Relaxed structures from a DFT study of Ni-Al divacancy in NiAl (Pm-3m)

They can include metastable forms and reference structures, such as a clean host or a free molecule. Learned potentials proposed many of the starting structures, and made any amorphous part.

A periodic cell (53 Al and 53 Ni atoms), relaxed in r2SCAN:
106
Lattice="8.5913 8.5913 0 8.5913 0 8.5913 8.5913 0 -8.5913" pbc="T T T"
Ni 10.023 1.431 -7.16
Al 15.767 7.175 -7.176
Al 12.87 4.278 -7.144
Ni 14.299 5.707 -5.725
Ni 17.171 8.579 -5.659
Al 10.081 1.488 -4.451
Al 7.15 1.431 -4.287
Al 12.87 1.447 -4.313
Al 10.039 4.278 -4.313
Al 12.849 4.256 -4.334
Al 15.76 4.295 -4.296
Al 18.614 7.149 -4.287
Al 12.887 7.167 -4.296
Al 15.744 7.152 -4.298
Ni 8.609 0.017 -2.889
Ni 11.443 0.028 -2.893
Ni 5.731 2.864 -2.861
Ni 8.62 2.85 -2.893
Ni 14.299 2.865 -2.884
Ni 11.458 5.707 -2.884
Ni 14.315 5.723 -2.868
Ni 17.181 5.723 -2.868
Ni 20.047 5.729 -2.861
Ni 14.315 8.589 -2.868
Ni 11.443 2.851 -2.839
Al 4.305 1.431 -1.442
Al 7.161 1.433 -1.431
Al 10.018 1.425 -1.432
Al 12.889 1.431 -1.435
Al 15.767 1.414 -1.416
Al 7.158 4.285 -1.434
Al 10.023 4.297 -1.435
Al 12.887 4.295 -1.424
Al 15.744 4.293 -1.439
Al 18.614 4.304 -1.442
Al 10.007 7.175 -1.416
Al 12.886 7.152 -1.439
Al 15.754 7.162 -1.429
Al 18.617 7.16 -1.431
Al 21.469 7.157 -1.434
Ni 5.703 0.017 0.017
Ni 14.293 0.011 0.011
Ni 14.347 2.833 0.011
Ni 5.699 2.85 0.028
Ni 8.585 2.879 -0.006
Ni 11.46 2.868 -0.018
Ni 17.171 2.932 -0.012
Ni 8.603 5.701 0.011
Ni 14.315 5.723 -0.002
Ni 17.2 5.702 0.017
Ni 20.034 5.698 0.028
Ni 11.425 5.755 0.011
Ni 11.524 8.579 -0.012
Ni 17.179 8.586 -0.004
Ni 20.063 8.584 -0.007
Al 7.16 1.425 1.426
Al 10.023 1.431 1.431
Al 12.885 1.436 1.436
Al 15.905 1.373 1.373
Al 7.157 4.296 1.431
Al 10.028 4.293 1.436
Al 12.885 4.293 1.429
Al 15.741 4.304 1.431
Al 12.896 7.149 1.431
Al 15.752 7.16 1.433
Al 18.609 7.159 1.425
Al 21.48 7.156 1.431
Al 9.965 7.313 1.373
Al 4.141 1.488 1.488
Al 18.672 4.14 1.488
Ni 14.347 0.011 2.833
Ni 14.343 2.845 2.845
Ni 8.603 5.754 2.833
Ni 11.437 5.75 2.845
Ni 5.699 0.028 2.851
Ni 5.753 2.851 2.851
Ni 8.575 2.868 2.868
Ni 11.458 2.866 2.866
Ni 17.113 2.874 2.874
Ni 14.322 5.73 2.864
Ni 17.212 5.698 2.851
Ni 20.034 5.752 2.851
Ni 11.465 8.52 2.874
Ni 17.177 8.585 2.879
Ni 20.051 8.573 2.868
Al 7.157 1.431 4.297
Al 10.028 1.436 4.293
Al 12.885 1.428 4.293
Al 10.02 4.293 4.293
Al 12.883 4.29 4.291
Al 15.751 4.3 4.301
Al 12.893 7.159 4.301
Al 15.75 7.157 4.285
Al 18.614 7.156 4.297
Ni 8.603 0.011 5.701
Ni 14.322 5.73 5.73
Ni 17.179 5.746 5.746
Ni 14.338 8.587 5.746
Ni 11.426 0.011 5.755
Ni 8.603 2.833 5.755
Ni 11.437 2.845 5.75
Al 12.893 4.3 7.159
Al 15.788 7.196 7.196
Al 9.965 1.373 7.313
Ni 11.466 2.873 8.521
Ni 14.338 5.746 8.587

A periodic cell (53 Al and 53 Ni atoms), relaxed in r2SCAN:
106
Lattice="8.5913 8.5913 0 8.5913 0 8.5913 8.5913 0 -8.5913" pbc="T T T"
Ni 10.093 1.386 -7.212
Al 15.788 7.115 -7.19
Al 12.892 4.296 -7.145
Ni 17.188 8.573 -5.756
Ni 8.606 2.847 -5.749
Ni 11.457 2.865 -5.727
Ni 11.45 5.723 -5.726
Ni 14.337 5.729 -5.74
Ni 17.188 5.736 -5.692
Ni 20.06 8.571 -5.664
Al 7.162 1.427 -4.301
Al 10.018 1.431 -4.348
Al 12.894 1.439 -4.288
Al 10.031 4.293 -4.296
Al 12.88 4.298 -4.296
Al 15.748 4.284 -4.293
Al 12.888 7.153 -4.298
Al 15.749 7.173 -4.299
Al 18.61 7.157 -4.29
Ni 8.593 0.011 -2.877
Ni 11.449 0.003 -2.877
Ni 8.599 2.869 -2.856
Ni 11.442 2.866 -2.865
Ni 14.318 2.867 -2.858
Ni 14.312 5.733 -2.862
Ni 17.177 5.728 -2.879
Ni 11.439 5.751 -2.826
Ni 14.301 8.586 -2.85
Al 4.281 1.415 -1.416
Al 7.154 1.436 -1.445
Al 10.028 1.428 -1.438
Al 12.883 1.431 -1.425
Al 15.742 1.438 -1.44
Al 7.186 4.317 -1.402
Al 9.983 4.327 -1.408
Al 12.889 4.29 -1.439
Al 15.755 4.294 -1.423
Al 18.605 4.303 -1.438
Al 10.01 7.145 -1.366
Al 12.848 7.207 -1.399
Al 15.754 7.158 -1.433
Al 18.612 7.159 -1.429
Al 21.475 7.165 -1.437
Ni 5.75 0.016 0.007
Ni 8.571 0.019 -0.002
Ni 17.125 0.024 -0.007
Ni 8.584 2.829 0
Ni 17.186 2.848 0
Ni 5.715 2.853 0.01
Ni 11.433 2.901 -0.002
Ni 14.32 2.859 0.005
Ni 20.071 2.932 -0.023
Ni 11.487 5.704 0.003
Ni 14.284 5.749 -0.008
Ni 17.183 5.721 0.004
Ni 20.062 5.709 0.001
Ni 22.874 5.722 -0.005
Ni 20.052 8.589 -0.005
Ni 22.938 8.575 0.004
Al 4.155 1.383 1.377
Al 7.149 1.435 1.442
Al 10.028 1.429 1.431
Al 12.884 1.431 1.422
Al 15.787 1.434 1.436
Al 18.615 4.25 1.426
Al 7.182 4.32 1.4
Al 9.977 4.349 1.395
Al 12.89 4.293 1.438
Al 15.748 4.301 1.423
Al 12.872 7.184 1.413
Al 15.753 7.156 1.434
Al 18.614 7.157 1.425
Al 21.474 7.163 1.434
Al 10.063 7.274 1.352
Ni 5.702 0.013 2.838
Ni 5.714 2.85 2.847
Ni 8.593 2.882 2.843
Ni 14.321 2.857 2.849
Ni 11.422 5.754 2.818
Ni 8.589 0.007 2.868
Ni 14.327 0 2.852
Ni 11.443 2.876 2.856
Ni 14.319 5.727 2.866
Ni 17.192 5.721 2.87
Ni 20.045 8.588 2.877
Al 7.165 1.43 4.297
Al 10.014 1.437 4.297
Al 12.887 1.439 4.288
Al 10.029 4.29 4.297
Al 12.878 4.297 4.288
Al 15.756 4.279 4.277
Al 12.892 7.151 4.295
Al 15.75 7.174 4.288
Al 18.612 7.162 4.293
Ni 11.443 0.006 5.699
Ni 8.609 2.841 5.746
Ni 14.324 2.868 5.72
Ni 11.46 5.726 5.719
Ni 14.339 5.726 5.736
Ni 17.178 5.725 5.683
Ni 14.327 8.583 5.73
Ni 11.44 2.838 5.751
Ni 17.212 8.587 5.773
Al 12.891 4.293 7.141
Al 15.784 7.123 7.186
Al 10.087 1.378 7.297

A periodic cell (53 Al and 53 Ni atoms), relaxed in r2SCAN:
106
Lattice="8.5913 8.5913 0 8.5913 0 8.5913 8.5913 0 -8.5913" pbc="T T T"
Al 12.893 4.295 -7.164
Al 15.791 7.114 -7.207
Ni 10.092 1.381 -7.093
Ni 8.595 2.859 -5.731
Ni 11.477 2.937 -5.707
Ni 11.456 5.714 -5.73
Ni 14.342 5.726 -5.745
Ni 17.202 5.749 -5.694
Ni 14.337 8.587 -5.741
Ni 17.112 8.554 -5.729
Al 10.074 1.377 -4.445
Al 7.159 1.438 -4.295
Al 12.871 1.412 -4.314
Al 10.021 4.295 -4.292
Al 12.895 4.303 -4.29
Al 15.749 4.285 -4.303
Al 12.886 7.155 -4.299
Al 15.744 7.159 -4.288
Al 18.641 7.182 -4.312
Ni 8.619 0.018 -2.9
Ni 11.439 2.839 -2.891
Ni 8.603 2.863 -2.868
Ni 14.325 2.865 -2.86
Ni 14.321 5.725 -2.864
Ni 17.181 5.725 -2.879
Ni 14.322 8.588 -2.863
Ni 11.447 0.008 -2.839
Ni 11.44 5.726 -2.843
Ni 11.444 8.587 -2.848
Al 4.299 1.438 -1.435
Al 7.154 1.426 -1.44
Al 10.023 1.434 -1.444
Al 12.889 1.438 -1.427
Al 15.748 1.428 -1.437
Al 7.187 4.317 -1.407
Al 9.995 4.32 -1.411
Al 12.883 4.285 -1.436
Al 15.764 4.286 -1.421
Al 18.617 4.3 -1.435
Al 9.978 7.114 -1.394
Al 12.897 7.159 -1.441
Al 15.757 7.167 -1.428
Al 18.607 7.156 -1.431
Al 21.478 7.163 -1.438
Ni 11.456 8.554 -0.073
Ni 5.694 0.018 0.025
Ni 8.588 0.02 -0.006
Ni 11.459 0.002 -0.02
Ni 17.197 0.044 0.012
Ni 8.591 2.825 -0.003
Ni 14.323 2.85 0.008
Ni 17.201 2.838 0.016
Ni 2.863 2.86 0.001
Ni 5.726 2.863 0.01
Ni 11.431 2.888 -0.004
Ni 11.491 5.749 0.017
Ni 14.306 5.725 -0.004
Ni 17.192 5.721 0.007
Ni 20.058 5.721 -0.002
Ni 22.871 5.729 -0.007
Ni 22.933 8.58 0.002
Al 7.15 1.434 1.429
Al 10.029 1.428 1.435
Al 12.885 1.43 1.427
Al 15.791 1.434 1.437
Al 7.183 4.32 1.401
Al 9.978 4.349 1.384
Al 12.892 4.29 1.428
Al 15.75 4.3 1.432
Al 18.615 4.252 1.43
Al 15.754 7.156 1.421
Al 18.615 7.157 1.43
Al 21.475 7.164 1.434
Al 4.148 1.377 1.48
Al 12.873 7.182 1.456
Al 10.069 7.286 1.476
Ni 5.703 2.839 2.846
Ni 8.59 2.889 2.837
Ni 11.429 5.699 2.835
Ni 5.755 0.008 2.853
Ni 8.574 0.002 2.865
Ni 11.447 2.889 2.854
Ni 14.322 2.863 2.853
Ni 14.297 5.747 2.869
Ni 17.183 5.721 2.872
Ni 20.049 8.586 2.863
Al 7.167 1.438 4.295
Al 10.02 1.43 4.292
Al 12.883 1.43 4.289
Al 10.021 4.29 4.298
Al 12.888 4.298 4.294
Al 15.748 4.287 4.282
Al 12.851 7.193 4.257
Al 15.747 7.163 4.293
Al 18.619 7.164 4.29
Ni 8.602 2.85 5.729
Ni 11.447 2.863 5.729
Ni 14.319 2.868 5.725
Ni 11.463 5.747 5.704
Ni 14.332 5.729 5.738
Ni 17.178 5.729 5.686
Ni 14.306 8.584 5.712
Ni 17.187 8.58 5.748
Al 10.031 1.434 7.197
Al 12.876 4.287 7.154
Al 15.782 7.139 7.188

A periodic cell (53 Al and 53 Ni atoms), relaxed in r2SCAN:
106
Lattice="8.5913 8.5913 0 8.5913 0 8.5913 8.5913 0 -8.5913" pbc="T T T"
Ni 8.61 0.044 -8.548
Al 12.885 4.294 -7.158
Al 15.782 7.118 -7.196
Ni 10.037 1.456 -7.136
Ni 17.181 8.563 -5.755
Ni 11.467 2.882 -5.711
Ni 14.336 5.73 -5.742
Ni 17.184 5.723 -5.696
Al 10.016 1.43 -4.352
Al 7.162 1.429 -4.292
Al 12.885 1.435 -4.298
Al 10.031 4.295 -4.297
Al 12.883 4.299 -4.293
Al 15.737 4.29 -4.302
Al 12.889 7.151 -4.306
Al 15.752 7.17 -4.299
Al 18.616 7.157 -4.288
Ni 2.9 0 -2.862
Ni 8.597 0.009 -2.876
Ni 11.464 0.004 -2.871
Ni 8.594 2.891 -2.853
Ni 11.445 2.864 -2.865
Ni 14.336 2.85 -2.862
Ni 17.184 2.896 -2.869
Ni 14.313 5.727 -2.865
Ni 17.175 5.707 -2.885
Ni 14.303 8.584 -2.864
Ni 22.872 8.583 -2.86
Ni 11.424 5.748 -2.844
Al 15.782 1.397 -1.474
Al 4.3 1.436 -1.428
Al 7.156 1.427 -1.439
Al 10.024 1.427 -1.444
Al 12.884 1.436 -1.423
Al 7.187 4.325 -1.393
Al 9.995 4.326 -1.396
Al 12.889 4.287 -1.441
Al 15.752 4.293 -1.423
Al 18.616 4.304 -1.435
Al 9.953 7.158 -1.434
Al 12.884 7.165 -1.427
Al 15.757 7.162 -1.43
Al 18.608 7.159 -1.433
Al 21.471 7.162 -1.431
Ni 5.71 0.01 0.009
Ni 8.591 0.019 0.018
Ni 11.459 0.003 0.002
Ni 8.59 2.827 0.004
Ni 14.33 2.846 -0.002
Ni 17.181 2.838 -0.029
Ni 5.736 2.872 0.002
Ni 11.437 2.879 -0.003
Ni 11.492 5.73 -0.001
Ni 14.303 5.728 -0.008
Ni 17.189 5.716 0.008
Ni 20.055 5.722 0.002
Ni 22.872 5.732 -0.009
Ni 11.417 8.57 -0.022
Ni 22.952 8.578 -0.014
Al 4.23 1.427 1.426
Al 7.141 1.434 1.433
Al 10.034 1.435 1.434
Al 12.893 1.426 1.425
Al 15.794 1.441 1.44
Al 18.607 4.24 1.429
Al 7.189 4.32 1.403
Al 9.987 4.329 1.4
Al 12.892 4.288 1.435
Al 15.754 4.3 1.428
Al 18.616 7.148 1.426
Al 10.005 7.161 1.406
Al 12.891 7.164 1.435
Al 15.747 7.153 1.425
Al 21.475 7.169 1.435
Ni 8.59 0.005 2.826
Ni 14.33 -0.001 2.845
Ni 11.435 5.727 2.842
Ni 5.736 0.003 2.871
Ni 5.723 2.856 2.855
Ni 8.589 2.863 2.862
Ni 11.449 2.863 2.862
Ni 14.328 2.857 2.856
Ni 17.172 2.872 2.871
Ni 14.322 5.734 2.875
Ni 17.186 5.739 2.89
Ni 20.037 5.727 2.863
Ni 11.447 8.575 2.857
Ni 20.028 8.589 2.878
Al 7.189 1.404 4.319
Al 9.987 1.401 4.328
Al 12.893 1.435 4.287
Al 10.034 4.292 4.291
Al 12.889 4.298 4.297
Al 15.745 4.286 4.285
Al 12.878 7.155 4.284
Al 15.778 7.199 4.324
Al 18.586 7.196 4.325
Ni 11.435 2.843 5.726
Ni 14.322 2.876 5.733
Ni 11.468 5.725 5.724
Ni 14.354 5.748 5.747
Ni 17.177 5.693 5.692
Al 10.005 1.407 7.16
Al 12.878 4.285 7.154
Al 15.829 7.166 7.165
Ni 11.447 2.858 8.574

A periodic cell (53 Al and 53 Ni atoms), relaxed in r2SCAN:
106
Lattice="8.5913 8.5913 0 8.5913 0 8.5913 8.5913 0 -8.5913" pbc="T T T"
Ni 11.425 2.835 -8.578
Al 12.879 4.288 -7.165
Al 15.781 7.191 -7.191
Ni 11.425 0.014 -5.757
Ni 8.605 2.835 -5.757
Ni 11.439 2.848 -5.744
Ni 14.318 5.727 -5.733
Ni 17.161 8.57 -5.659
Al 7.162 1.441 -4.299
Al 10.019 1.429 -4.325
Al 12.879 1.427 -4.304
Al 10.018 4.288 -4.304
Al 12.876 4.285 -4.307
Al 15.756 4.293 -4.299
Al 12.884 7.165 -4.299
Al 15.743 7.152 -4.292
Al 18.623 7.162 -4.299
Ni 5.724 0.004 -2.868
Ni 8.59 -0.001 -2.869
Ni 11.457 0.005 -2.867
Ni 5.727 2.863 -2.865
Ni 8.596 2.866 -2.867
Ni 11.447 2.857 -2.869
Ni 14.318 2.859 -2.865
Ni 11.45 5.727 -2.865
Ni 14.313 5.722 -2.87
Ni 17.186 5.724 -2.868
Ni 8.592 5.744 -2.849
Al 4.293 1.441 -1.43
Al 7.16 1.433 -1.431
Al 10.021 1.431 -1.433
Al 12.885 1.438 -1.435
Al 15.781 1.401 -1.402
Al 7.154 4.295 -1.438
Al 10.029 4.295 -1.435
Al 12.884 4.293 -1.427
Al 15.743 4.3 -1.44
Al 18.623 4.293 -1.43
Al 9.992 7.19 -1.402
Al 12.891 7.152 -1.44
Al 15.749 7.158 -1.434
Al 18.615 7.161 -1.431
Al 21.477 7.154 -1.438
Ni 5.722 -0.001 -0.001
Ni 11.47 0 -0.001
Ni 14.286 0.002 0.001
Ni 14.346 2.843 0.006
Ni 5.724 2.866 0.004
Ni 8.59 2.879 -0.001
Ni 11.456 2.866 0.003
Ni 17.161 2.933 -0.022
Ni 5.743 5.744 0
Ni 8.593 5.695 0.001
Ni 14.315 5.724 0.003
Ni 17.181 5.723 -0.001
Ni 20.048 5.725 0.004
Ni 11.434 5.755 0.007
Ni 11.524 8.57 -0.022
Ni 17.179 8.588 -0.004
Al 4.266 1.429 1.428
Al 7.159 1.431 1.43
Al 10.02 1.429 1.428
Al 12.892 1.435 1.435
Al 15.857 1.389 1.388
Al 7.156 4.295 1.437
Al 10.026 4.301 1.434
Al 12.886 4.295 1.427
Al 15.753 4.293 1.44
Al 18.61 4.267 1.428
Al 12.884 7.163 1.44
Al 15.752 7.161 1.432
Al 18.613 7.16 1.43
Al 21.477 7.157 1.437
Al 9.979 7.266 1.388
Ni 14.346 0.008 2.842
Ni 8.598 5.755 2.842
Ni 5.725 0.005 2.865
Ni 8.59 0 2.878
Ni 11.456 0.004 2.865
Ni 5.722 2.857 2.856
Ni 8.595 2.866 2.865
Ni 11.45 2.859 2.858
Ni 14.327 2.853 2.852
Ni 11.444 5.737 2.852
Ni 14.318 5.727 2.863
Ni 17.187 5.725 2.865
Ni 20.039 5.723 2.856
Al 7.156 1.438 4.294
Al 10.026 1.435 4.3
Al 12.886 1.428 4.294
Al 10.019 4.295 4.294
Al 12.883 4.293 4.292
Al 15.762 4.286 4.286
Al 12.877 7.172 4.285
Al 15.745 7.154 4.294
Al 18.62 7.157 4.294
Ni 5.743 0.002 5.742
Ni 8.593 0.002 5.694
Ni 11.443 2.853 5.736
Ni 11.454 5.727 5.727
Ni 14.317 5.726 5.725
Ni 11.433 0.008 5.754
Ni 8.598 2.843 5.754
Al 12.877 4.286 7.171
Al 15.778 7.188 7.186
Al 9.98 1.389 7.265

A periodic cell (53 Al and 53 Ni atoms), relaxed in r2SCAN:
106
Lattice="8.5913 8.5913 0 8.5913 0 8.5913 8.5913 0 -8.5913" pbc="T T T"
Ni 10.023 1.341 -7.161
Al 12.894 4.289 -7.173
Al 15.777 7.163 -7.193
Ni 14.355 8.588 -5.757
Ni 8.598 2.843 -5.735
Ni 11.466 2.915 -5.719
Ni 11.448 5.705 -5.736
Ni 14.323 5.712 -5.731
Ni 17.11 8.547 -5.657
Al 10.079 1.362 -4.447
Al 7.153 1.429 -4.291
Al 12.87 1.393 -4.314
Al 10.011 4.289 -4.29
Al 12.89 4.283 -4.294
Al 15.76 4.277 -4.306
Al 15.742 7.131 -4.288
Al 12.885 7.155 -4.3
Al 18.647 7.163 -4.323
Ni 5.728 2.848 -2.865
Ni 8.61 2.834 -2.884
Ni 11.437 2.82 -2.896
Ni 14.319 2.849 -2.865
Ni 11.453 5.712 -2.862
Ni 14.319 5.712 -2.865
Ni 17.185 5.712 -2.869
Ni 14.319 8.576 -2.865
Ni 17.211 8.588 -2.901
Ni 8.588 5.733 -2.845
Ni 11.428 8.588 -2.829
Ni 20.043 8.587 -2.841
Al 4.302 1.429 -1.44
Al 7.161 1.413 -1.433
Al 10.018 1.419 -1.435
Al 12.889 1.432 -1.436
Al 15.768 1.393 -1.416
Al 7.158 4.272 -1.435
Al 10.032 4.278 -1.438
Al 12.878 4.277 -1.424
Al 15.748 4.283 -1.436
Al 18.627 4.289 -1.44
Al 12.897 7.131 -1.443
Al 18.609 7.146 -1.433
Al 21.482 7.138 -1.437
Al 9.991 7.163 -1.408
Al 15.754 7.155 -1.431
Ni 11.528 8.546 -0.074
Ni 2.858 2.843 0.004
Ni 5.709 2.833 0.017
Ni 14.35 2.82 0.017
Ni 8.591 2.861 -0.003
Ni 11.456 2.855 -0.003
Ni 17.173 2.915 -0.012
Ni 5.748 5.733 -0.006
Ni 8.602 5.685 0.01
Ni 14.315 5.712 0.001
Ni 17.19 5.705 0.005
Ni 20.045 5.711 0
Ni 11.42 5.759 0.034
Ni 14.283 8.588 0.026
Ni 17.176 8.577 -0.008
Ni 20.067 8.575 -0.023
Ni 22.886 8.586 0.002
Al 7.158 1.419 1.425
Al 10.023 1.412 1.43
Al 12.889 1.419 1.435
Al 15.9 1.363 1.375
Al 18.615 4.24 1.43
Al 7.156 4.278 1.439
Al 10.023 4.281 1.43
Al 12.891 4.278 1.421
Al 15.744 4.289 1.443
Al 15.752 7.146 1.425
Al 21.478 7.146 1.436
Al 18.615 7.15 1.43
Al 10.023 7.365 1.43
Al 4.146 1.362 1.485
Al 12.861 7.163 1.463
Ni 5.697 2.82 2.844
Ni 14.338 2.834 2.844
Ni 8.627 5.758 2.827
Ni 8.59 2.855 2.863
Ni 11.456 2.861 2.863
Ni 11.445 5.684 2.852
Ni 14.299 5.732 2.866
Ni 17.185 5.71 2.86
Ni 14.343 8.587 2.859
Ni 17.162 8.575 2.883
Ni 20.053 8.577 2.869
Al 7.157 1.432 4.296
Al 10.028 1.419 4.296
Al 12.886 1.413 4.293
Al 10.014 4.278 4.298
Al 12.889 4.272 4.296
Al 15.757 4.279 4.288
Al 15.748 7.138 4.297
Al 18.62 7.146 4.293
Al 12.855 7.183 4.261
Ni 11.437 2.833 5.745
Ni 11.459 5.733 5.706
Ni 14.319 5.716 5.726
Ni 14.319 8.573 5.726
Ni 17.186 8.587 5.702
Ni 8.61 2.82 5.757
Al 12.882 4.279 7.163
Al 15.783 7.183 7.19
Al 9.968 1.362 7.308
